Relaxed structures: Im-3m Li(100) on P63/mcm Nb5N6(10-10)

9 cells of Li(100) on 2 of Nb5N6(10-10), with [010] along [0001]; the film is strained by −0.2% and −0.3% in the plane and +0.6% along its normal. The learned potential PET-MAD placed the film on the substrate, for up to three pairs of terminations. DFT then relaxed up to 6 Å on each side of the interface, with the rest of the substrate held and the rest of the film rigid, and the same atoms of each slab alone.

The interface (Li63N72Nb60), relaxed in r2SCAN+rVV10:
195
Lattice="0 10.3869 0 -10.3995 0 0 0 0 38.4" pbc="T T F"
N -6.847 1.208 7.646
N -1.647 1.208 7.646
N -6.845 3.986 7.641
N -1.645 3.986 7.641
N -8.754 9.18 7.645
N -3.554 9.18 7.645
Nb -8.361 2.602 7.739
Nb -3.161 2.602 7.739
N -8.75 6.404 7.65
N -3.55 6.404 7.65
Nb -7.24 7.792 7.741
Nb -2.04 7.792 7.741
Nb -5.199 0.002 7.869
Nb 0 0.002 7.869
Nb -10.395 5.19 7.862
Nb -5.196 5.19 7.862
Nb -7.795 0.001 9.141
Nb -2.595 0.001 9.141
N -9.504 1.274 9.102
N -4.304 1.274 9.102
N -9.51 3.923 9.11
N -4.31 3.923 9.11
Nb -7.795 5.187 9.138
Nb -2.595 5.187 9.138
N -6.092 6.465 9.099
N -0.892 6.465 9.099
N -6.09 9.114 9.107
N -0.89 9.114 9.107
Nb -6.025 2.6 9.178
Nb -0.825 2.6 9.178
Nb -9.576 7.791 9.179
Nb -4.377 7.791 9.179
N -6.965 1.273 10.678
N -1.765 1.273 10.678
Nb -8.692 2.598 10.688
Nb -3.492 2.598 10.688
N -6.961 3.922 10.677
N -1.761 3.922 10.677
N -8.631 6.467 10.678
N -3.431 6.467 10.678
Nb -6.906 7.79 10.692
Nb -1.707 7.79 10.692
N -8.637 9.115 10.678
N -3.437 9.115 10.678
Nb -6.037 2.596 12.127
Nb -0.837 2.596 12.127
Nb -9.562 7.79 12.128
Nb -4.362 7.79 12.128
N -9.508 1.272 12.195
N -4.308 1.272 12.195
N -9.512 3.922 12.193
N -4.312 3.922 12.193
Nb -7.802 5.191 12.162
Nb -2.603 5.191 12.162
N -6.091 6.464 12.199
N -0.891 6.464 12.199
N -6.088 9.117 12.195
N -0.889 9.117 12.195
Nb -7.8 10.384 12.161
Nb -2.601 10.384 12.161
N -6.915 1.266 13.628
N -1.715 1.266 13.628
N -6.915 3.927 13.628
N -1.715 3.927 13.628
N -8.684 6.46 13.628
N -3.485 6.46 13.628
N -8.684 9.12 13.628
N -3.485 9.12 13.628
Nb -5.2 0 13.659
Nb 0 0 13.659
Nb -8.643 2.597 13.699
Nb -3.443 2.597 13.699
Nb -5.2 5.193 13.659
Nb 0 5.193 13.659
Nb -6.956 7.79 13.699
Nb -1.756 7.79 13.699
N -9.564 1.27 15.16
N -4.362 1.27 15.159
Nb -6.105 2.6 15.165
Nb -0.905 2.598 15.164
N -9.565 3.931 15.162
N -4.369 3.932 15.165
N -6.036 6.461 15.163
N -0.832 6.456 15.163
Nb -9.494 7.79 15.165
Nb -4.295 7.79 15.164
N -6.033 9.122 15.162
N -0.835 9.12 15.161
Nb -5.19 0.006 16.637
Nb 0 0.003 16.634
Nb -8.637 2.604 16.629
Nb -3.439 2.599 16.625
Nb -6.962 7.794 16.626
Nb -1.761 7.79 16.624
N -6.896 1.284 16.689
N -1.698 1.278 16.694
N -6.904 3.924 16.699
N -1.701 3.918 16.694
Nb -10.397 5.189 16.651
Nb -5.211 5.201 16.651
N -8.7 6.472 16.697
N -3.501 6.469 16.693
N -8.698 9.114 16.691
N -3.5 9.11 16.692
Nb -7.795 0.02 18.228
N -4.317 1.247 18.163
N -9.514 1.258 18.159
Nb -6.008 2.604 18.202
Nb -0.807 2.602 18.201
N -4.316 3.948 18.168
N -9.511 3.95 18.174
Nb -7.796 5.213 18.25
Nb -2.6 5.191 18.243
N -0.879 6.438 18.16
N -6.085 6.451 18.178
Nb -9.59 7.798 18.197
Nb -4.393 7.789 18.199
N -6.085 9.147 18.161
N -0.881 9.143 18.155
Nb -2.603 10.385 18.248
Li -5.194 0.001 19.637
Li -0.013 0.034 19.587
N -6.978 1.281 19.627
N -1.796 1.265 19.638
Nb -8.57 2.607 19.59
Nb -3.378 2.58 19.574
N -6.969 3.928 19.618
N -1.803 3.916 19.623
N -3.403 6.462 19.625
Nb -7.037 7.79 19.578
Nb -1.816 7.784 19.567
N -3.406 9.113 19.621
N -8.613 9.164 19.61
Li -5.177 5.224 19.683
Li 0 5.177 19.675
N -8.625 6.476 19.674
Li -4.239 7.797 20.926
Li -9.458 8.036 20.923
Li -7.742 0.02 21.002
Li -6.162 2.635 21.01
Li -1.021 2.611 20.963
Li -7.627 5.161 21.009
Li -2.559 5.163 21.046
Li -2.597 10.357 21.104
Li -9.756 6.101 22.317
Li -10.133 0.067 22.375
Li -9.323 3.123 22.496
Li -6.387 7.431 22.492
Li -1.811 7.546 22.46
Li -5.358 0.075 22.643
Li -3.765 2.497 22.881
Li -4.454 5.357 23.525
Li -7.72 1.54 23.913
Li -1.191 4.905 23.879
Li -8.055 8.778 23.941
Li -1.05 1.689 24.11
Li -7.691 5.103 24.051
Li -4.112 8.508 24.091
Li -0.761 8.743 24.316
Li -9.554 3.422 25.71
Li -6.088 3.422 25.71
Li -2.621 3.422 25.71
Li -9.554 6.884 25.71
Li -6.088 6.884 25.71
Li -2.621 6.884 25.71
Li -9.554 10.347 25.71
Li -6.088 10.347 25.71
Li -2.621 10.347 25.71
Li -7.821 1.695 27.404
Li -4.355 1.695 27.404
Li -0.888 1.695 27.404
Li -7.821 5.157 27.404
Li -4.355 5.157 27.404
Li -0.888 5.157 27.404
Li -7.821 8.62 27.404
Li -4.355 8.62 27.404
Li -0.888 8.62 27.404
Li -9.553 3.433 29.093
Li -6.087 3.433 29.093
Li -2.62 3.433 29.093
Li -9.553 6.896 29.093
Li -6.087 6.896 29.093
Li -2.62 6.896 29.093
Li -9.553 10.358 29.093
Li -6.087 10.358 29.093
Li -2.62 10.358 29.093
Li -7.82 1.705 30.951
Li -4.354 1.705 30.951
Li -0.887 1.705 30.951
Li -7.82 5.167 30.951
Li -4.354 5.167 30.951
Li -0.887 5.167 30.951
Li -7.82 8.629 30.951
Li -4.354 8.629 30.951
Li -0.887 8.629 30.951

The strained slab of Im-3m Li(100) alone (Li63), relaxed in r2SCAN+rVV10:
63
Lattice="0 10.3869 0 -10.3995 0 0 0 0 24" pbc="T T F"
Li -7.86 1.747 6.701
Li -4.393 1.747 6.701
Li -0.927 1.747 6.701
Li -7.86 5.209 6.701
Li -4.393 5.209 6.701
Li -0.927 5.209 6.701
Li -7.86 8.671 6.701
Li -4.393 8.671 6.701
Li -0.927 8.671 6.701
Li -9.593 0.013 8.578
Li -6.127 0.013 8.578
Li -2.66 0.013 8.578
Li -9.593 3.475 8.578
Li -6.127 3.475 8.578
Li -2.66 3.475 8.578
Li -9.593 6.937 8.578
Li -6.127 6.937 8.578
Li -2.66 6.937 8.578
Li -7.86 1.74 10.34
Li -4.394 1.74 10.34
Li -0.927 1.74 10.34
Li -7.86 5.202 10.34
Li -4.394 5.202 10.34
Li -0.927 5.202 10.34
Li -7.86 8.664 10.34
Li -4.394 8.664 10.34
Li -0.927 8.664 10.34
Li -9.593 0.005 12.001
Li -6.127 0.005 12.001
Li -2.66 0.005 12.001
Li -9.593 3.467 12.001
Li -6.127 3.467 12.001
Li -2.66 3.467 12.001
Li -9.593 6.929 12.001
Li -6.127 6.929 12.001
Li -2.66 6.929 12.001
Li -7.861 1.74 13.695
Li -4.394 1.74 13.695
Li -0.927 1.74 13.695
Li -7.861 5.203 13.695
Li -4.394 5.203 13.695
Li -0.927 5.203 13.695
Li -7.861 8.665 13.695
Li -4.394 8.665 13.695
Li -0.927 8.665 13.695
Li -9.592 0.016 15.383
Li -6.126 0.016 15.383
Li -2.659 0.016 15.383
Li -9.592 3.479 15.383
Li -6.126 3.479 15.383
Li -2.659 3.479 15.383
Li -9.592 6.941 15.383
Li -6.126 6.941 15.383
Li -2.659 6.941 15.383
Li -7.859 1.75 17.242
Li -4.393 1.75 17.242
Li -0.926 1.75 17.242
Li -7.859 5.212 17.242
Li -4.393 5.212 17.242
Li -0.926 5.212 17.242
Li -7.859 8.675 17.242
Li -4.393 8.675 17.242
Li -0.926 8.675 17.242

The interface (Li63N72Nb60), relaxed in r2SCAN+rVV10:
195
Lattice="0 10.3869 0 -10.3995 0 0 0 0 38.4" pbc="T T F"
N -5.897 6.431 7.142
N -0.698 6.431 7.142
N -5.897 9.153 7.138
N -0.697 9.153 7.138
Nb -9.706 7.79 7.189
Nb -4.507 7.79 7.189
Nb -6.958 7.79 8.515
Nb -1.758 7.79 8.515
N -6.915 1.235 8.595
N -1.715 1.235 8.595
Nb -8.427 2.609 8.628
Nb -3.228 2.609 8.628
N -6.912 3.962 8.591
N -1.712 3.962 8.591
Nb -5.366 5.254 8.623
Nb -0.166 5.254 8.623
N -8.701 6.457 8.566
N -3.501 6.457 8.566
N -8.701 9.125 8.562
N -3.502 9.125 8.562
Nb -5.374 10.322 8.629
Nb -0.174 10.322 8.629
N -9.489 1.32 9.977
N -4.29 1.32 9.977
N -9.494 3.88 9.992
N -4.294 3.88 9.992
N -6.099 6.459 10.018
N -0.899 6.459 10.018
N -6.1 9.117 10.021
N -0.9 9.117 10.021
Nb -7.866 0.032 10.073
Nb -2.666 0.032 10.073
Nb -6.004 2.6 10.075
Nb -0.804 2.6 10.075
Nb -7.862 5.161 10.072
Nb -2.662 5.161 10.072
Nb -9.528 7.792 10.108
Nb -4.329 7.792 10.108
N -6.969 1.261 11.564
N -1.769 1.261 11.564
Nb -8.693 2.599 11.587
Nb -3.493 2.599 11.587
N -6.964 3.934 11.564
N -1.764 3.934 11.564
N -8.634 6.477 11.581
N -3.435 6.477 11.581
Nb -6.897 7.791 11.588
Nb -1.698 7.791 11.588
N -8.641 9.108 11.583
N -3.441 9.108 11.583
Nb -6.043 2.597 13.028
Nb -0.843 2.597 13.028
Nb -9.556 7.79 13.028
Nb -4.356 7.79 13.028
Nb -7.8 0 13.068
Nb -2.6 0 13.068
N -9.515 1.266 13.099
N -4.315 1.266 13.099
N -9.515 3.927 13.099
N -4.315 3.927 13.099
Nb -7.8 5.193 13.068
Nb -2.6 5.193 13.068
N -6.084 6.46 13.099
N -0.885 6.46 13.099
N -6.084 9.12 13.099
N -0.885 9.12 13.099
N -6.915 1.266 14.537
N -1.715 1.266 14.537
N -6.915 3.927 14.537
N -1.715 3.927 14.537
N -8.684 6.46 14.537
N -3.485 6.46 14.537
N -8.684 9.12 14.537
N -3.485 9.12 14.537
Nb -5.2 0 14.569
Nb 0 0 14.569
Nb -8.643 2.597 14.609
Nb -3.443 2.597 14.609
Nb -5.2 5.193 14.569
Nb 0 5.193 14.569
Nb -6.956 7.79 14.609
Nb -1.756 7.79 14.609
N -9.585 1.268 16.059
N -4.372 1.271 16.061
Nb -6.112 2.596 16.06
Nb -0.917 2.597 16.062
N -9.585 3.924 16.059
N -4.373 3.924 16.059
N -6.025 6.461 16.073
N -0.837 6.462 16.078
Nb -9.487 7.788 16.066
Nb -4.283 7.791 16.067
N -6.026 9.119 16.075
N -0.835 9.121 16.077
Nb -8.678 2.596 17.519
Nb -3.473 2.601 17.53
N -6.921 1.271 17.575
N -1.724 1.278 17.59
N -6.921 3.915 17.573
N -1.727 3.923 17.59
Nb -10.397 5.231 17.583
Nb -5.147 5.232 17.57
N -8.682 6.466 17.583
N -3.481 6.478 17.602
Nb -6.986 7.789 17.559
Nb -1.792 7.792 17.579
N -8.68 9.104 17.573
N -3.478 9.107 17.611
Nb -10.379 10.347 17.584
Nb -5.15 10.349 17.568
Nb -7.713 0.005 19.005
Nb -7.72 5.169 18.994
Nb -9.665 7.792 19.029
Nb -2.494 0.028 19.075
N -9.524 1.247 19.064
N -4.321 1.261 19.066
Nb -6.051 2.598 19.102
Nb -0.847 2.605 19.102
N -9.528 3.942 19.069
N -4.329 3.943 19.07
Nb -2.509 5.186 19.082
N -6.104 6.423 19.103
N -0.897 6.438 19.145
Nb -4.464 7.788 19.065
N -6.098 9.147 19.109
N -0.893 9.15 19.151
Li -5.322 0.124 20.416
Li -6.922 7.772 20.397
Li -0.107 0.051 20.522
N -7.02 1.236 20.535
Nb -8.607 2.564 20.471
Nb -3.42 2.609 20.491
Li -5.379 5.069 20.457
Li -0.144 5.176 20.548
Li -1.657 7.811 20.465
N -1.814 1.272 20.569
N -7.082 3.958 20.574
N -1.822 3.964 20.585
Li -6.161 2.514 21.816
Li -0.861 2.671 21.768
Li -3.77 6.617 21.75
Li -3.806 9.042 21.87
Li -7.964 5.149 21.953
Li -7.396 0.129 22.071
Li -9.248 8.011 22.125
Li -2.254 0.649 22.351
Li -2.41 4.563 22.384
Li -6.159 7.72 23.146
Li -9.803 0.762 23.302
Li -5.5 4.671 23.337
Li -3.981 2.415 23.859
Li -8.15 2.916 24.14
Li -0.634 6.087 24.135
Li -1.222 9.036 24.138
Li -4.501 9.82 24.456
Li -0.98 2.837 24.614
Li -3.935 6.446 24.577
Li -7.928 6.207 24.679
Li -7.889 9.545 24.713
Li -9.584 1.02 26.264
Li -6.117 1.02 26.264
Li -2.651 1.02 26.264
Li -9.584 4.483 26.264
Li -6.117 4.483 26.264
Li -2.651 4.483 26.264
Li -9.584 7.945 26.264
Li -6.117 7.945 26.264
Li -2.651 7.945 26.264
Li -7.851 2.756 27.958
Li -4.384 2.756 27.958
Li -0.918 2.756 27.958
Li -7.851 6.218 27.958
Li -4.384 6.218 27.958
Li -0.918 6.218 27.958
Li -7.851 9.68 27.958
Li -4.384 9.68 27.958
Li -0.918 9.68 27.958
Li -9.583 1.032 29.646
Li -6.116 1.032 29.646
Li -2.65 1.032 29.646
Li -9.583 4.494 29.646
Li -6.116 4.494 29.646
Li -2.65 4.494 29.646
Li -9.583 7.956 29.646
Li -6.116 7.956 29.646
Li -2.65 7.956 29.646
Li -7.85 2.765 31.505
Li -4.383 2.765 31.505
Li -0.917 2.765 31.505
Li -7.85 6.228 31.505
Li -4.383 6.228 31.505
Li -0.917 6.228 31.505
Li -7.85 9.69 31.505
Li -4.383 9.69 31.505
Li -0.917 9.69 31.505

The interface (Li63N72Nb60), relaxed in r2SCAN+rVV10:
195
Lattice="0 10.3869 0 -10.3995 0 0 0 0 38.4" pbc="T T F"
N -9.639 1.29 7.319
N -4.44 1.29 7.319
Nb -5.894 2.599 7.339
Nb -0.695 2.599 7.339
N -9.639 3.904 7.32
N -4.439 3.904 7.32
N -5.956 6.483 7.324
N -0.756 6.483 7.324
Nb -9.706 7.793 7.343
Nb -4.506 7.793 7.343
N -5.959 9.1 7.324
N -0.759 9.1 7.324
Nb -5.202 0.007 8.569
Nb -0.002 0.007 8.569
Nb -10.398 5.193 8.568
Nb -5.198 5.193 8.568
N -6.896 1.284 8.714
N -1.696 1.284 8.714
Nb -8.634 2.598 8.687
Nb -3.434 2.598 8.687
N -6.896 3.911 8.714
N -1.696 3.911 8.714
N -8.704 6.478 8.719
N -3.504 6.478 8.719
Nb -6.965 7.793 8.687
Nb -1.765 7.793 8.687
N -8.704 9.105 8.718
N -3.504 9.105 8.718
N -9.472 1.284 10.178
N -4.272 1.284 10.178
N -9.475 3.911 10.177
N -4.276 3.911 10.177
N -6.126 6.478 10.177
N -0.926 6.478 10.177
N -6.125 9.103 10.179
N -0.925 9.103 10.179
Nb -7.8 0 10.264
Nb -2.6 0 10.264
Nb -6.015 2.596 10.26
Nb -0.816 2.596 10.26
Nb -7.796 5.19 10.261
Nb -2.596 5.19 10.261
Nb -9.583 7.791 10.26
Nb -4.383 7.791 10.26
N -6.952 1.268 11.714
N -1.752 1.268 11.714
Nb -8.687 2.598 11.732
Nb -3.487 2.598 11.732
N -6.948 3.927 11.715
N -1.748 3.927 11.715
N -8.646 6.463 11.713
N -3.446 6.463 11.713
Nb -6.912 7.791 11.733
Nb -1.712 7.791 11.733
N -8.652 9.121 11.714
N -3.453 9.121 11.714
Nb -7.8 0 13.219
Nb -2.6 0 13.219
Nb -6.043 2.597 13.179
Nb -0.843 2.597 13.179
Nb -7.8 5.193 13.219
Nb -2.6 5.193 13.219
Nb -9.556 7.79 13.179
Nb -4.356 7.79 13.179
N -9.515 1.266 13.251
N -4.315 1.266 13.251
N -9.515 3.927 13.251
N -4.315 3.927 13.251
N -6.084 6.46 13.251
N -0.885 6.46 13.251
N -6.084 9.12 13.251
N -0.885 9.12 13.251
N -6.909 1.263 14.688
N -1.708 1.26 14.684
N -6.909 3.935 14.687
N -1.708 3.935 14.685
N -8.69 6.455 14.687
N -3.49 6.455 14.683
N -8.689 9.127 14.688
N -3.491 9.131 14.683
Nb -10.396 0.003 14.771
Nb -8.636 2.598 14.759
Nb -3.439 2.596 14.757
Nb -10.398 5.193 14.751
Nb -5.201 5.2 14.761
Nb -6.962 7.791 14.759
Nb -1.759 7.791 14.757
Nb -5.206 10.385 14.754
N -9.56 1.262 16.223
N -4.365 1.276 16.217
Nb -6.104 2.6 16.212
Nb -0.902 2.599 16.202
N -9.553 3.923 16.223
N -4.371 3.927 16.217
N -6.034 6.46 16.222
N -0.84 6.474 16.213
Nb -9.494 7.791 16.212
Nb -4.296 7.8 16.197
N -6.045 9.123 16.22
N -0.817 9.127 16.224
N -1.721 1.283 17.71
Nb -8.617 2.601 17.722
Nb -3.419 2.59 17.711
N -6.913 3.914 17.739
N -1.701 3.926 17.722
Nb -10.363 5.225 17.736
N -3.482 6.479 17.71
Nb -6.977 7.782 17.716
Nb -1.775 7.791 17.706
N -3.49 9.13 17.708
Nb -10.387 0.023 17.805
Nb -5.221 0.022 17.75
N -6.92 1.274 17.766
Nb -5.205 5.19 17.774
N -8.675 6.463 17.758
N -8.687 9.091 17.757
Nb -2.597 5.181 19.08
Nb -4.473 7.789 19.141
Nb -2.605 10.385 19.119
Nb -0.715 2.538 19.156
Nb -5.902 2.626 19.196
N -9.515 3.99 19.225
Nb -7.744 5.192 19.181
Nb -9.692 7.784 19.204
N -6.092 9.161 19.235
Nb -7.848 10.386 19.163
N -4.291 1.216 19.281
N -4.27 3.961 19.297
N -6.091 6.435 19.31
N -0.914 6.403 19.277
N -0.921 9.142 19.277
N -9.47 1.255 19.361
Li -3.428 2.594 20.548
Li -8.744 2.723 20.549
Li -1.8 7.746 20.5
Li -0.059 5.14 20.616
Li -6.843 7.804 20.555
Li -5.229 10.348 20.626
Li -5.101 5.298 20.66
Li -10.395 10.378 20.663
Li -6.645 3.617 21.966
Li -2.456 10.268 22.042
Li -1.12 2.312 22.138
Li -8.378 5.847 22.149
Li -8.722 8.63 22.112
Li -7.616 0.957 22.227
Li -2.486 5.053 22.242
Li -4.126 7.917 22.215
Li -4.686 1.543 22.987
Li -0.948 7.964 23.134
Li -9.518 3.312 24.043
Li -6.22 6.36 24.137
Li -9.955 0.011 24.174
Li -6.238 9.613 24.159
Li -2.827 3.078 24.533
Li -9.708 6.406 24.622
Li -6.403 3.096 24.678
Li -2.939 6.557 24.671
Li -2.899 9.946 24.668
Li -8.053 1.331 26.218
Li -4.587 1.331 26.218
Li -1.121 1.331 26.218
Li -8.053 4.793 26.218
Li -4.587 4.793 26.218
Li -1.121 4.793 26.218
Li -8.053 8.256 26.218
Li -4.587 8.256 26.218
Li -1.121 8.256 26.218
Li -9.787 3.066 27.912
Li -6.321 3.066 27.912
Li -2.854 3.066 27.912
Li -9.787 6.529 27.912
Li -6.321 6.529 27.912
Li -2.854 6.529 27.912
Li -9.787 9.991 27.912
Li -6.321 9.991 27.912
Li -2.854 9.991 27.912
Li -8.052 1.342 29.601
Li -4.586 1.342 29.601
Li -1.119 1.342 29.601
Li -8.052 4.805 29.601
Li -4.586 4.805 29.601
Li -1.119 4.805 29.601
Li -8.052 8.267 29.601
Li -4.586 8.267 29.601
Li -1.119 8.267 29.601
Li -9.786 3.076 31.46
Li -6.319 3.076 31.46
Li -2.853 3.076 31.46
Li -9.786 6.538 31.46
Li -6.319 6.538 31.46
Li -2.853 6.538 31.46
Li -9.786 10.001 31.46
Li -6.319 10.001 31.46
Li -2.853 10.001 31.46
